Relaxed surfaces of CdBe2Te3 (Cmc21)

Miller indices refer to the conventional cell with roughly a = 12.6 Å, b = 7.2 Å, c = 6.9 Å. A slab's termination, or an adsorbate's site, needn't be the most stable one. Unless it was free, the lattice is the bulk crystal's, which may come from another functional.

A (110) slab (8 Be, 4 Cd and 12 Te atoms), relaxed in r2SCAN+rVV10:
24
Lattice="6.8419 0 0 0 7.2278 0 0 0 24.8567" pbc="T T F"
Te 1.011 6.981 7.088
Te 3.975 4.219 7.235
Cd 6.644 4.607 7.749
Be 3.187 6.38 7.773
Te 4.443 0.736 9.042
Be 0.086 0.592 9.173
Be 3.474 2.997 9.285
Te 1.011 2.839 9.547
Te 0.688 6.474 11.152
Cd 3.494 6.598 11.34
Te 4.431 3.942 11.355
Be 0.056 4.116 11.411
Be 3.477 3.112 13.445
Cd 0.073 0.63 13.517
Te 1.01 3.286 13.502
Te 4.109 0.754 13.705
Te 4.432 4.389 15.31
Be 0.053 4.231 15.572
Be 3.507 6.636 15.684
Te 1.022 6.492 15.814
Be 6.608 0.848 17.084
Cd 3.223 2.621 17.108
Te 0.554 3.009 17.622
Te 4.432 0.247 17.769

A (100) slab (8 Be, 4 Cd and 12 Te atoms), relaxed in r2SCAN+rVV10 with the first 8 atoms held:
24
Lattice="6.8419 0 0 0 7.2361 0 0 0 24.7431" pbc="T T F"
Te 4.383 1.088 11.121
Te 0.962 6.148 11.121
Be 0.002 1.153 11.296
Be 3.423 6.083 11.296
Te 0.629 2.129 13.447
Cd 3.429 2.357 13.447
Cd 0.008 4.879 13.447
Te 4.05 5.107 13.447
Te 3.955 1.654 7.004
Te 0.534 5.582 7.004
Cd 6.516 0.884 7.651
Cd 3.095 6.352 7.651
Be 3.445 2.428 9.255
Be 0.024 4.809 9.255
Te 0.963 2.535 9.51
Te 4.384 4.701 9.51
Be 0.006 1.194 15.633
Be 3.427 6.042 15.633
Te 4.382 1.063 15.779
Te 0.961 6.173 15.779
Be 3.222 2.767 16.951
Be 6.643 4.469 16.951
Te 0.934 2.476 17.482
Te 4.355 4.76 17.482

A (310) slab (12 Be, 6 Cd and 18 Te atoms), relaxed in r2SCAN+rVV10:
36
Lattice="6.8419 0 0 0 12.5284 0 0 0 23.1106" pbc="T T F"
Te 0.487 4.934 6.96
Te 0.962 9.621 7.065
Te 0.965 1.028 7.469
Cd 3.036 5.147 7.826
Be 3.117 9.539 7.907
Be 3.216 0.978 8.039
Te 4.452 11.487 8.236
Cd 0.166 7.311 8.429
Be 0.14 11.469 8.42
Be 0.125 3.073 8.498
Te 4.448 2.908 8.705
Te 4.156 7.545 8.697
Te 1.021 3.362 10.791
Te 0.699 11.244 10.805
Be 3.485 3.218 10.968
Cd 3.502 11.433 10.957
Be 3.488 7.306 11.066
Te 1.018 7.288 11.16
Be 0.068 5.223 12.045
Te 4.439 5.24 11.951
Be 0.064 9.31 12.143
Cd 0.081 1.096 12.153
Te 4.12 1.284 12.306
Te 4.442 9.166 12.32
Te 0.735 4.983 14.414
Te 1.027 9.62 14.406
Be 3.546 9.456 14.613
Be 3.561 1.059 14.691
Cd 3.587 5.218 14.682
Te 1.031 1.042 14.874
Be 6.637 11.551 15.071
Be 6.538 2.989 15.203
Cd 6.457 7.381 15.285
Te 4.386 11.501 15.642
Te 4.383 2.908 16.046
Te 3.908 7.594 16.151

A (010) slab (12 Be, 6 Cd and 18 Te atoms), relaxed in r2SCAN+rVV10:
36
Lattice="6.8419 0 0 0 12.5141 0 0 0 23.0577" pbc="T T F"
Te 4.378 2.36 7.042
Te 4.378 10.154 7.042
Te 3.916 6.257 7.334
Be 6.532 2.101 7.854
Cd 6.552 6.257 7.912
Be 6.532 10.413 7.854
Te 0.741 0 8.196
Cd 3.617 0 8.329
Be 3.55 4.137 8.493
Be 3.55 8.377 8.493
Te 1.025 3.921 8.651
Te 1.025 8.593 8.651
Te 4.443 3.949 10.79
Te 4.443 8.565 10.79
Be 0.065 4.114 10.926
Be 0.065 8.4 10.926
Cd 0.083 0 10.997
Te 4.117 0 11.137
Te 0.696 6.257 11.921
Be 3.486 2.143 12.132
Cd 3.504 6.257 12.061
Be 3.486 10.371 12.132
Te 1.022 2.308 12.268
Te 1.022 10.206 12.268
Te 4.446 2.336 14.407
Te 4.446 10.178 14.407
Be 0.129 2.12 14.565
Be 0.129 10.394 14.565
Cd 0.196 6.257 14.729
Te 4.162 6.257 14.862
Cd 3.131 0 15.146
Be 3.111 4.156 15.204
Be 3.111 8.358 15.204
Te 0.495 0 15.723
Te 0.957 3.897 16.015
Te 0.957 8.617 16.015
